Relaxed structures from a DFT study of the 180° domain wall on (10-10) in wurtzite Al0.833Zn0.083Ti0.083N

They can include metastable forms and reference structures, such as a clean host or a free molecule. Learned potentials proposed many of the starting structures, and made any amorphous part.

The alloy with the wall at one place (Al90N108Ti9Zn9), relaxed in r2SCAN+rVV10:
216
Lattice="9.9808 0 -0.0027 0 9.4092 0.0016 -0.0071 1.5739 24.5082" pbc="T T T"
N 2.739 2.184 0.891
N 7.715 5.421 0.925
N 2.716 5.485 0.89
N 7.732 8.505 0.916
Al 9.708 8.519 0.945
Al 4.615 2.278 0.977
N 7.699 2.298 0.982
Al 9.706 2.281 0.952
Al 4.601 5.425 0.961
Al 9.669 5.405 0.95
N 2.708 8.538 0.965
Al 4.62 8.498 0.965
N 0.215 0.699 1.818
Al 2.157 0.71 1.823
Ti 7.153 0.664 1.814
N 0.096 3.833 1.831
Zn 2.141 3.846 1.839
Al 7.112 3.909 1.816
Al 2.145 6.948 1.838
Al 7.114 6.938 1.821
N 0.233 6.971 1.835
N 5.252 0.676 1.862
N 5.232 3.843 1.852
N 5.246 6.978 1.855
Al 9.699 0.68 3.647
N 2.754 0.8 3.59
Al 9.663 3.85 3.63
Al 4.594 3.876 3.647
N 7.71 3.871 3.635
N 2.762 6.877 3.594
Al 4.61 6.97 3.65
N 7.711 6.955 3.606
Al 9.63 6.977 3.644
Al 4.591 0.668 3.681
N 7.731 0.661 3.65
N 2.755 3.839 3.775
N 0.205 2.268 4.539
Al 2.143 2.279 4.537
N 0.22 5.397 4.532
Al 2.145 5.411 4.549
Al 7.121 5.446 4.537
N 0.098 8.542 4.527
N 5.245 2.274 4.563
Ti 7.165 2.282 4.552
N 5.245 5.41 4.559
Zn 2.122 8.523 4.556
N 5.235 8.536 4.551
Al 7.14 8.47 4.582
N 7.785 2.335 6.336
Al 4.607 5.44 6.341
N 7.73 5.429 6.341
Al 9.678 5.436 6.347
N 7.738 8.45 6.321
Al 4.599 8.516 6.349
Al 9.627 8.521 6.344
N 2.689 2.273 6.37
Al 4.571 2.28 6.36
Al 9.715 2.258 6.372
N 2.729 5.41 6.37
N 2.758 8.539 6.467
N 5.11 0.719 7.232
N 0.275 6.976 7.155
Zn 7.139 0.632 7.309
N 0.232 0.694 7.273
Al 2.141 0.676 7.259
N 0.217 3.847 7.265
N 5.228 3.845 7.261
Al 2.134 3.86 7.261
Ti 7.174 3.868 7.284
Al 2.132 6.986 7.274
N 5.22 6.965 7.252
Al 7.119 7.001 7.285
N 2.746 0.719 9.093
Ti 4.666 0.708 9.072
Al 9.642 0.692 9.099
N 2.733 3.846 9.051
Al 4.609 3.874 9.098
N 7.742 3.858 9.111
Al 9.69 3.856 9.103
Al 4.635 6.946 9.063
N 2.745 6.962 9.079
N 7.591 6.963 9.07
Zn 9.634 6.986 9.068
N 7.745 0.707 9.204
N 0.243 2.27 9.97
Al 2.137 2.302 9.993
N 5.256 2.321 9.977
Al 7.159 2.273 9.978
N 0.273 5.336 10.029
Al 2.132 5.416 9.989
N 5.224 5.397 9.992
Al 7.129 5.445 10.009
Al 2.145 8.513 10.002
N 5.232 8.519 9.981
Al 7.154 8.518 9.952
N 0.293 8.643 10.052
N 2.792 2.36 11.723
Al 4.65 2.288 11.817
Al 9.662 2.308 11.788
N 7.724 2.367 11.758
N 2.747 5.413 11.79
Al 4.612 5.407 11.799
N 7.742 5.409 11.805
Al 9.664 5.397 11.791
N 2.796 8.457 11.751
Al 4.652 8.534 11.815
N 7.722 8.456 11.755
Al 9.659 8.522 11.79
N 0.266 3.84 12.603
Al 7.128 6.944 12.647
N 5.328 10.115 12.631
Al 2.157 3.844 12.668
N 5.235 3.855 12.661
Al 7.126 3.874 12.664
N 0.235 6.975 12.684
Al 2.169 6.968 12.659
N 5.235 6.964 12.667
Zn 2.285 10.12 12.668
Ti 7.444 10.114 12.693
N 9.751 10.12 12.766
N 2.458 3.837 14.511
Al 5.193 3.823 14.547
Al 5.268 6.994 14.549
N 7.228 7.016 14.549
Al 5.316 10.107 14.527
Zn 0.337 3.797 14.591
N 7.203 3.788 14.556
Al 0.362 7.002 14.563
N 2.275 6.976 14.555
Al 0.315 10.126 14.573
N 2.193 10.119 14.622
N 7.241 10.105 14.616
N 4.747 2.225 15.42
Al 2.826 2.264 15.424
Al 2.845 5.402 15.42
N 4.777 5.435 15.43
Ti 7.803 5.393 15.406
Al 2.806 8.561 15.429
N 4.73 8.559 15.414
Al 7.873 8.552 15.436
N 9.678 2.18 15.536
Al 7.842 2.263 15.487
N 9.668 5.513 15.495
N 9.727 8.533 15.452
Al 5.313 2.269 17.235
N 2.21 5.337 17.18
Al 5.277 5.39 17.25
Al 0.364 8.565 17.25
N 2.222 8.613 17.204
Al 5.302 8.566 17.224
N 7.246 8.598 17.226
Al 0.364 2.258 17.262
N 2.251 2.266 17.257
N 7.219 2.267 17.272
N 7.238 5.341 17.269
Al 0.363 5.397 17.268
N 4.704 3.823 18.02
Al 2.84 3.849 18.096
N 4.976 6.992 18.135
Al 2.837 10.103 18.103
N 4.745 10.109 18.149
Al 7.85 3.778 18.188
N 9.738 3.833 18.15
Zn 2.87 6.971 18.157
Ti 7.726 6.988 18.172
N 9.677 6.984 18.178
Al 7.841 10.145 18.162
N 9.728 10.107 18.184
N 2.224 3.866 19.934
Zn 5.34 3.867 19.932
N 2.244 10.079 19.941
Al 5.327 10.081 19.949
N 7.379 3.824 19.981
Al 0.311 3.85 19.958
Al 0.353 6.988 20.002
Al 5.298 6.968 19.978
N 7.256 6.982 20.029
Al 0.33 10.088 19.969
N 7.24 10.104 19.959
N 2.198 6.995 20.064
Al 7.859 2.255 20.826
N 4.675 5.482 20.808
N 4.687 2.158 20.925
Ti 2.81 2.271 20.853
N 9.777 2.254 20.881
Al 2.844 5.446 20.865
Al 7.872 5.384 20.851
N 9.758 5.413 20.877
Al 2.857 8.514 20.874
N 4.758 8.547 20.872
Al 7.834 8.568 20.892
N 9.719 8.555 20.891
N 7.233 2.209 22.632
Al 5.305 2.226 22.707
Al 0.331 2.26 22.697
N 2.229 2.272 22.717
Al 0.35 5.428 22.693
N 2.239 5.387 22.696
Zn 5.296 5.432 22.663
N 7.375 5.445 22.659
Al 0.367 8.539 22.69
Al 5.32 8.533 22.699
N 2.245 8.569 22.672
N 7.23 8.552 22.676
Ti 7.691 3.857 23.54
Al 7.839 10.076 23.526
N 4.833 3.739 23.637
N 9.68 3.829 23.559
Al 2.891 3.855 23.564
Al 2.846 6.986 23.553
Al 7.825 7.016 23.559
N 9.747 6.993 23.565
N 4.749 7.065 23.624
Al 2.827 10.09 23.589
N 4.752 10.096 23.596
N 9.744 10.11 23.565

The alloy with the wall at one place (Al90N108Ti9Zn9), relaxed in r2SCAN+rVV10:
216
Lattice="9.9808 0 0.0063 0 9.4092 0.0008 0.0148 1.5719 24.5106" pbc="T T T"
N 2.71 2.268 0.942
Al 4.611 2.291 0.947
N 7.729 2.299 0.921
Al 9.708 2.277 0.942
Al 4.641 5.399 0.943
N 7.543 8.509 0.885
Zn 9.79 8.524 0.947
N 2.776 5.401 1.015
N 7.715 5.409 1.001
Al 9.666 5.411 0.959
N 2.723 8.534 0.954
Al 4.643 8.513 0.956
Al 2.143 0.699 1.829
N 5.228 0.72 1.812
Ti 7.158 0.674 1.779
N 0.241 3.844 1.812
Al 2.158 3.848 1.818
N 5.245 3.824 1.827
Al 7.106 3.839 1.814
Al 2.16 6.952 1.831
N 5.223 6.95 1.838
N 0.258 0.796 1.884
N 0.284 6.869 1.887
Al 7.098 6.971 1.859
N 2.77 0.615 3.588
Al 9.684 0.697 3.649
Al 9.667 3.847 3.63
N 2.757 3.903 3.588
Al 4.616 3.854 3.626
N 7.724 3.879 3.609
Al 4.62 6.969 3.64
N 7.741 6.961 3.639
Al 9.646 6.959 3.639
N 7.733 0.636 3.651
Al 4.624 0.669 3.658
N 2.73 6.97 3.661
N 5.275 8.52 4.42
Zn 2.122 2.26 4.543
N 5.279 2.28 4.529
Al 2.146 5.391 4.493
N 5.24 5.4 4.541
Al 7.128 5.43 4.541
N 0.224 8.533 4.532
Al 2.137 8.542 4.496
N 0.026 2.279 4.558
Ti 7.225 2.276 4.559
N 0.237 5.395 4.559
Al 7.115 8.479 4.567
N 2.74 5.37 6.321
Al 4.668 5.38 6.346
N 7.731 5.393 6.341
Al 9.631 5.371 6.35
Zn 4.651 8.546 6.341
N 2.578 8.555 6.338
Al 9.649 8.555 6.344
Al 4.629 2.254 6.386
N 7.735 2.291 6.409
Al 9.655 2.281 6.381
N 7.741 8.519 6.364
N 2.758 2.266 6.455
Al 7.108 0.685 7.242
N 5.299 0.769 7.202
Ti 2.192 6.974 7.239
Al 7.106 6.952 7.219
N 0.205 0.707 7.252
Al 2.124 0.73 7.269
N 0.242 3.844 7.275
Al 2.148 3.806 7.261
N 5.23 3.837 7.26
Al 7.111 3.858 7.275
N 5.24 6.862 7.313
N 0.236 6.955 7.268
N 7.744 6.912 9.043
N 2.591 0.682 9.072
Zn 4.606 0.74 9.051
N 7.748 0.741 9.051
Al 9.671 0.723 9.076
Al 4.625 3.82 9.075
Al 9.639 3.839 9.093
N 2.735 3.856 9.059
N 7.744 3.851 9.058
Al 4.663 6.943 9.074
Al 9.651 6.944 9.104
N 2.752 6.976 9.105
Al 2.158 2.272 9.933
Al 7.128 2.305 9.941
Al 7.099 5.363 9.913
Ti 7.201 8.541 9.94
Al 2.127 8.556 9.95
N 0.201 2.281 9.952
N 5.257 2.37 10.01
N 0.252 5.402 9.972
Al 2.186 5.382 9.979
N 5.2 5.392 9.969
N 5.322 8.436 9.999
N 0.142 8.53 9.967
Al 0.377 2.284 11.844
N 7.292 2.276 11.83
N 2.249 2.359 11.772
Al 5.259 5.375 11.847
N 7.239 5.365 11.814
N 2.246 8.448 11.779
Al 5.331 2.279 11.852
Al 0.387 5.369 11.857
N 2.296 5.401 11.861
Al 5.274 8.548 11.873
Al 0.377 8.559 11.858
N 7.291 8.564 11.888
Al 2.851 3.808 12.732
Al 7.863 3.8 12.717
N 9.733 3.845 12.733
Ti 7.82 6.929 12.711
Al 2.842 6.982 12.722
N 4.777 6.965 12.733
N 9.729 6.958 12.737
Zn 2.855 10.125 12.715
N 4.899 10.112 12.73
N 9.75 10.111 12.743
Al 7.87 10.176 12.719
N 4.76 3.832 12.752
N 2.23 3.736 14.482
Al 0.382 3.834 14.54
Al 5.353 3.837 14.545
N 7.272 3.819 14.509
N 2.241 7.075 14.483
Al 0.409 10.143 14.537
Al 5.313 10.128 14.53
N 7.265 10.142 14.535
Al 0.403 6.947 14.566
Al 5.277 6.944 14.556
N 7.244 6.93 14.551
N 2.249 10.111 14.659
Al 2.845 2.275 15.441
N 4.774 2.268 15.447
Al 7.868 2.307 15.435
N 9.74 2.262 15.439
Zn 2.858 5.384 15.444
N 4.887 5.392 15.435
N 9.747 5.411 15.434
N 4.788 8.543 15.431
Al 2.848 8.552 15.432
Ti 7.817 8.552 15.447
Al 7.853 5.333 15.483
N 9.732 8.545 15.461
Al 0.389 2.317 17.23
Al 5.312 2.286 17.248
N 7.24 2.283 17.239
N 7.226 5.323 17.22
Al 5.361 5.373 17.226
Al 5.271 8.553 17.245
N 7.189 8.608 17.234
N 2.284 2.279 17.264
Al 0.393 5.394 17.26
Al 0.417 8.525 17.276
N 2.309 8.55 17.263
N 2.257 5.389 17.356
N 9.712 3.834 18.043
N 4.75 6.969 18.125
Al 2.864 3.846 18.178
N 4.781 3.832 18.159
Al 7.869 3.868 18.171
Al 2.805 6.948 18.162
Zn 7.908 6.905 18.187
N 9.891 6.986 18.163
Al 2.849 10.132 18.159
N 4.775 10.118 18.172
Ti 7.832 10.136 18.175
N 9.762 10.117 18.151
Zn 0.4 3.846 19.951
N 2.426 3.822 19.978
Al 5.329 3.81 19.968
N 7.243 3.833 19.967
Al 0.397 6.967 19.968
N 2.329 6.983 19.999
Ti 5.295 6.977 19.994
Al 0.381 10.131 20.004
N 2.281 10.123 19.956
Al 5.317 10.141 19.99
N 7.235 10.12 20.001
N 7.183 6.988 20.097
N 9.763 8.54 20.839
N 9.719 2.194 20.916
Al 2.863 2.279 20.886
N 4.782 2.26 20.901
Al 7.872 2.305 20.9
Al 2.826 5.378 20.887
N 4.773 5.382 20.918
Al 7.878 5.383 20.854
N 9.719 5.51 20.913
Al 2.814 8.566 20.892
N 4.748 8.587 20.915
Al 7.892 8.551 20.871
N 2.225 5.325 22.64
N 2.22 8.635 22.637
N 7.265 8.624 22.647
Al 0.381 2.263 22.667
N 2.274 2.269 22.69
Al 5.346 2.27 22.715
N 7.237 2.282 22.693
N 7.267 5.33 22.663
Al 0.356 5.403 22.662
Al 5.357 5.378 22.734
Al 0.351 8.565 22.667
Al 5.353 8.58 22.737
Al 7.887 3.806 23.537
N 9.741 10.12 23.481
Al 7.893 10.153 23.543
Al 2.824 3.837 23.556
N 4.766 3.834 23.579
N 9.775 3.833 23.566
Zn 2.761 6.98 23.556
N 5.127 6.978 23.632
Ti 7.675 6.982 23.583
N 9.674 6.985 23.561
Al 2.821 10.115 23.574
N 4.762 10.12 23.581

The alloy with the wall at one place (Al90N108Ti9Zn9), relaxed in r2SCAN+rVV10:
216
Lattice="9.9808 0 0 0 9.4092 0 0.0302 1.5741 24.5105" pbc="T T T"
N 2.714 2.267 0.941
Al 4.614 2.29 0.945
N 7.734 2.297 0.921
Al 9.712 2.276 0.937
Al 4.645 5.397 0.942
N 7.546 8.508 0.885
Zn 9.795 8.523 0.941
N 2.78 5.4 1.017
N 7.719 5.407 1.001
Al 9.671 5.41 0.955
N 2.727 8.533 0.955
Al 4.646 8.512 0.955
Al 2.147 0.698 1.829
N 5.232 0.719 1.809
Ti 7.162 0.673 1.777
N 0.245 3.842 1.814
Al 2.162 3.845 1.818
N 5.25 3.823 1.825
Al 7.111 3.837 1.814
N 5.228 6.948 1.836
Al 2.164 6.951 1.833
N 0.263 0.794 1.886
N 0.289 6.868 1.888
Al 7.102 6.97 1.857
N 2.777 0.615 3.589
N 7.741 0.636 3.649
Al 9.694 0.695 3.647
Al 9.675 3.842 3.63
N 2.763 3.899 3.588
Al 4.622 3.853 3.623
N 7.731 3.876 3.611
Al 4.627 6.966 3.639
N 7.749 6.958 3.637
Al 9.654 6.958 3.636
Al 4.631 0.669 3.655
N 2.736 6.969 3.665
N 5.287 8.518 4.412
Zn 2.126 2.257 4.545
N 5.288 2.279 4.524
Al 2.146 5.387 4.489
N 5.248 5.398 4.538
Al 7.135 5.429 4.538
N 0.232 8.531 4.539
Al 2.143 8.544 4.497
N 0.034 2.274 4.566
Ti 7.231 2.272 4.556
N 0.24 5.393 4.561
Al 7.126 8.477 4.557
N 2.75 5.351 6.31
Al 4.662 5.365 6.341
N 7.743 5.401 6.345
Zn 4.651 8.545 6.328
N 2.599 8.57 6.338
Al 4.638 2.261 6.387
N 7.746 2.283 6.41
Al 9.656 2.271 6.388
Al 9.641 5.379 6.355
N 7.754 8.511 6.357
Al 9.662 8.549 6.354
N 2.78 2.266 6.465
Al 7.121 0.673 7.22
N 5.3 0.764 7.167
Al 2.167 3.807 7.237
N 5.238 3.835 7.232
Al 7.135 3.857 7.246
N 0.267 6.954 7.249
Ti 2.256 6.972 7.229
Al 7.086 6.956 7.186
N 0.225 0.703 7.25
Al 2.163 0.731 7.259
N 0.233 3.838 7.253
N 5.19 6.861 7.287
Al 0.319 0.725 9.132
Zn 5.18 0.717 9.111
N 7.459 0.715 9.073
Al 0.36 3.834 9.138
Al 5.306 3.826 9.131
N 7.251 3.839 9.121
N 2.261 3.864 9.12
Al 0.354 6.95 9.149
Al 5.279 6.941 9.137
N 7.262 6.934 9.09
N 2.244 0.693 9.153
N 2.278 6.963 9.161
Al 2.846 2.285 10.011
Al 7.858 2.3 9.991
N 9.74 2.289 10.016
Al 2.859 5.374 10.038
N 4.748 5.389 10.028
Al 7.852 5.369 9.965
N 9.738 5.404 10.02
N 9.744 8.521 10.015
Al 2.865 8.562 10.033
Ti 7.801 8.554 9.954
N 4.714 2.366 10.073
N 4.746 8.438 10.069
Al 0.379 2.285 11.821
Al 5.335 2.276 11.816
N 7.263 2.286 11.789
N 2.219 2.361 11.756
Al 0.386 5.369 11.823
N 2.271 5.405 11.838
Al 5.287 5.379 11.83
N 7.234 5.373 11.785
N 2.229 8.451 11.768
Al 0.395 8.564 11.839
Al 5.274 8.552 11.837
N 7.248 8.57 11.844
Al 2.843 3.808 12.735
N 4.765 3.834 12.745
Al 7.848 3.806 12.721
N 9.726 3.847 12.72
Ti 7.801 6.946 12.71
Al 2.84 6.983 12.728
N 4.785 6.963 12.74
N 9.714 6.965 12.721
Zn 2.852 10.132 12.73
N 4.904 10.118 12.728
N 9.733 10.112 12.723
Al 7.837 10.175 12.713
N 2.223 3.739 14.482
Al 0.373 3.837 14.531
Al 5.341 3.838 14.539
N 7.263 3.82 14.506
N 7.238 6.934 14.549
N 2.23 7.076 14.483
Al 0.395 10.145 14.525
Al 5.303 10.131 14.525
N 7.258 10.145 14.531
Al 0.39 6.948 14.556
Al 5.268 6.946 14.555
N 2.237 10.113 14.659
Al 2.838 2.277 15.442
N 4.766 2.269 15.448
Al 7.862 2.309 15.434
N 9.733 2.265 15.428
Zn 2.853 5.386 15.444
N 4.882 5.393 15.437
N 9.741 5.413 15.424
N 4.78 8.546 15.431
Al 2.84 8.554 15.431
Ti 7.811 8.556 15.447
Al 7.847 5.335 15.482
N 9.724 8.548 15.451
Al 0.384 2.318 17.226
Al 5.306 2.288 17.247
N 7.234 2.284 17.237
N 7.221 5.324 17.218
Al 5.356 5.374 17.226
Al 5.264 8.554 17.244
N 7.184 8.61 17.233
N 2.278 2.28 17.264
Al 0.388 5.395 17.257
Al 0.412 8.526 17.274
N 2.304 8.551 17.262
N 2.252 5.39 17.356
N 9.708 3.835 18.034
N 4.746 6.97 18.125
N 9.758 10.118 18.142
Al 2.859 3.847 18.178
N 4.777 3.832 18.159
Al 7.865 3.869 18.169
Al 2.801 6.949 18.161
Zn 7.904 6.905 18.186
N 9.887 6.987 18.155
Al 2.845 10.133 18.158
N 4.771 10.12 18.172
Ti 7.828 10.137 18.174
Zn 0.398 3.845 19.948
N 2.424 3.822 19.978
Al 5.327 3.81 19.968
N 7.241 3.834 19.966
Al 0.395 6.967 19.967
N 2.327 6.983 19.999
Ti 5.293 6.978 19.993
Al 0.379 10.132 20.003
N 2.279 10.123 19.956
Al 5.315 10.141 19.989
N 7.233 10.12 20.001
N 7.181 6.989 20.096
N 9.763 8.541 20.832
N 9.718 2.195 20.909
Al 2.862 2.28 20.886
N 4.781 2.26 20.901
Al 7.87 2.305 20.899
Al 2.825 5.378 20.886
N 4.772 5.382 20.918
Al 7.878 5.383 20.853
N 9.718 5.51 20.905
Al 2.813 8.566 20.891
N 4.747 8.587 20.915
Al 7.891 8.551 20.871
N 2.226 5.325 22.64
N 2.221 8.634 22.637
N 7.266 8.624 22.647
Al 0.381 2.263 22.666
N 2.274 2.268 22.69
Al 5.346 2.27 22.714
N 7.238 2.282 22.692
N 7.268 5.33 22.663
Al 0.357 5.402 22.662
Al 5.358 5.378 22.733
Al 0.352 8.565 22.667
Al 5.353 8.579 22.736
Al 7.889 3.805 23.538
N 9.742 10.12 23.474
Al 7.895 10.153 23.542
Al 2.825 3.837 23.556
N 4.767 3.834 23.577
N 9.776 3.832 23.56
Zn 2.762 6.98 23.558
N 5.129 6.977 23.631
Ti 7.676 6.981 23.583
N 9.675 6.985 23.555
Al 2.823 10.114 23.574
N 4.763 10.12 23.58

The alloy with the wall at one place (Al90N108Ti9Zn9), relaxed in r2SCAN+rVV10:
216
Lattice="9.9808 0 0 0 9.4092 0 0.0302 1.5741 24.5105" pbc="T T T"
N 2.723 2.27 0.947
N 7.741 2.3 0.925
Al 9.72 2.279 0.94
Al 4.653 5.401 0.948
N 7.554 8.511 0.889
Zn 9.802 8.525 0.945
Al 4.623 2.292 0.951
N 2.789 5.403 1.021
N 7.727 5.41 1.005
Al 9.679 5.413 0.957
N 2.736 8.535 0.959
Al 4.655 8.514 0.961
Al 2.156 0.7 1.834
N 5.24 0.722 1.816
Ti 7.17 0.676 1.783
N 0.254 3.845 1.816
Al 2.171 3.849 1.824
N 5.258 3.826 1.832
Al 7.119 3.84 1.819
Al 2.173 6.954 1.837
N 5.236 6.952 1.843
N 0.271 0.797 1.887
N 0.297 6.871 1.891
Al 7.11 6.973 1.864
N 2.784 0.616 3.593
Al 9.698 0.698 3.646
Al 9.681 3.848 3.628
N 2.771 3.904 3.593
Al 4.629 3.856 3.631
N 7.738 3.881 3.614
Al 4.633 6.971 3.645
N 7.754 6.963 3.644
Al 9.66 6.961 3.637
N 7.747 0.638 3.655
Al 4.637 0.671 3.662
N 2.743 6.972 3.667
N 5.288 8.521 4.426
N 5.293 2.281 4.534
Al 2.16 5.392 4.5
N 5.254 5.402 4.547
Al 7.142 5.432 4.547
N 0.239 8.535 4.537
Al 2.153 8.544 4.504
N 0.041 2.28 4.561
Zn 2.138 2.261 4.551
Ti 7.239 2.277 4.563
N 0.251 5.396 4.563
Al 7.129 8.481 4.571
N 2.755 5.37 6.326
N 7.745 5.395 6.347
Al 9.645 5.373 6.347
Zn 4.666 8.548 6.347
N 2.594 8.559 6.346
Al 9.663 8.558 6.341
Al 4.645 2.255 6.39
N 7.75 2.293 6.413
Al 9.671 2.281 6.376
Al 4.681 5.381 6.351
N 7.756 8.521 6.368
N 2.775 2.266 6.463
N 5.319 0.771 7.208
Ti 2.208 6.976 7.246
Al 7.122 6.954 7.226
N 0.222 0.709 7.259
Al 2.142 0.732 7.282
Al 7.13 0.687 7.251
N 0.259 3.843 7.278
Al 2.168 3.807 7.272
N 5.245 3.839 7.266
Al 7.127 3.86 7.283
N 5.254 6.862 7.322
N 0.249 6.958 7.27
Zn 4.616 0.747 9.046
N 7.757 6.926 9.05
N 2.593 0.687 9.089
N 7.776 0.74 9.059
Al 9.71 0.723 9.077
Al 4.644 3.821 9.076
Al 9.659 3.836 9.081
N 2.739 3.859 9.071
N 7.756 3.851 9.061
Al 4.673 6.936 9.08
N 2.749 6.972 9.108
Al 9.674 6.954 9.091
Al 7.111 5.363 9.943
Ti 7.184 8.546 9.942
N 0.239 2.287 9.992
Al 2.158 2.274 9.977
Al 7.133 2.306 9.966
N 5.291 2.37 10.033
N 0.261 5.405 9.986
Al 2.168 5.381 10.006
N 5.229 5.392 10.004
N 5.327 8.434 10.031
N 0.205 8.527 9.994
Al 2.142 8.562 9.997
N 2.791 2.365 11.714
N 7.748 5.363 11.749
N 2.793 8.441 11.726
Al 4.644 2.293 11.774
N 7.75 2.286 11.762
Al 9.653 2.269 11.81
N 2.744 5.409 11.81
Al 4.628 5.362 11.802
Al 9.679 5.382 11.793
Al 4.638 8.556 11.796
N 7.753 8.572 11.815
Al 9.701 8.566 11.825
N 0.225 3.841 12.668
Al 2.172 3.812 12.669
N 5.252 3.842 12.692
Al 7.155 3.8 12.664
Ti 7.208 6.941 12.674
N 0.176 6.965 12.678
Al 2.163 6.982 12.663
N 5.28 6.958 12.682
N 0.091 10.116 12.72
Zn 2.242 10.127 12.658
N 5.262 10.113 12.652
Al 7.177 10.177 12.655
N 2.249 3.741 14.514
N 7.29 3.822 14.536
N 2.257 7.073 14.509
Al 0.411 10.145 14.549
Al 5.27 10.131 14.538
N 7.242 10.149 14.549
Al 0.376 3.835 14.569
Al 5.34 3.841 14.573
Al 5.265 6.947 14.593
N 7.273 6.934 14.585
Al 0.389 6.952 14.576
N 2.277 10.115 14.678
Al 2.851 2.281 15.447
N 4.769 2.271 15.448
Al 7.881 2.304 15.42
N 9.745 2.261 15.442
Zn 2.855 5.389 15.444
N 4.879 5.396 15.442
N 9.752 5.414 15.437
Al 2.847 8.549 15.436
N 4.779 8.545 15.426
Ti 7.834 8.568 15.435
Al 7.872 5.332 15.485
N 9.743 8.552 15.463
Al 0.396 2.317 17.239
N 7.248 2.281 17.235
N 7.231 5.324 17.221
Al 5.369 5.375 17.235
Al 5.282 8.556 17.247
N 7.197 8.611 17.226
N 2.29 2.281 17.272
Al 5.323 2.287 17.251
Al 0.401 5.397 17.27
Al 0.425 8.526 17.284
N 2.316 8.551 17.27
N 2.263 5.391 17.365
N 9.719 3.836 18.042
N 4.759 6.973 18.124
N 9.77 10.118 18.15
Al 2.87 3.847 18.183
N 4.788 3.831 18.16
Al 7.875 3.867 18.17
Zn 7.913 6.908 18.184
Al 2.812 6.95 18.167
N 9.897 6.988 18.163
Al 2.856 10.133 18.163
N 4.783 10.119 18.172
Ti 7.839 10.136 18.173
Zn 0.409 3.847 19.955
N 2.436 3.824 19.983
Al 5.338 3.81 19.971
N 7.251 3.834 19.968
Al 0.405 6.969 19.973
N 2.339 6.985 20.005
Ti 5.305 6.979 19.996
Al 0.39 10.132 20.008
N 2.291 10.124 19.961
Al 5.327 10.142 19.992
N 7.244 10.121 20.002
N 7.191 6.99 20.099
N 9.773 8.542 20.837
N 9.728 2.196 20.914
Al 2.873 2.28 20.891
N 4.791 2.261 20.903
Al 7.88 2.306 20.902
Al 2.835 5.379 20.891
N 4.783 5.384 20.921
Al 7.888 5.384 20.855
N 9.728 5.511 20.91
Al 2.824 8.567 20.897
N 4.757 8.588 20.918
Al 7.901 8.553 20.873
N 2.236 5.327 22.645
N 2.231 8.636 22.642
Al 0.391 2.264 22.671
N 2.284 2.27 22.695
Al 5.355 2.271 22.718
N 7.247 2.283 22.695
N 7.277 5.331 22.666
Al 0.366 5.404 22.666
Al 5.367 5.379 22.737
Al 0.361 8.566 22.672
Al 5.363 8.581 22.74
N 7.275 8.626 22.65
Al 7.897 3.807 23.541
N 9.751 10.121 23.478
Al 7.903 10.155 23.547
Al 2.834 3.838 23.561
N 4.776 3.836 23.582
N 9.785 3.834 23.563
Zn 2.77 6.981 23.563
N 5.139 6.979 23.636
Ti 7.684 6.983 23.587
N 9.684 6.987 23.558
Al 2.832 10.116 23.579
N 4.772 10.122 23.584
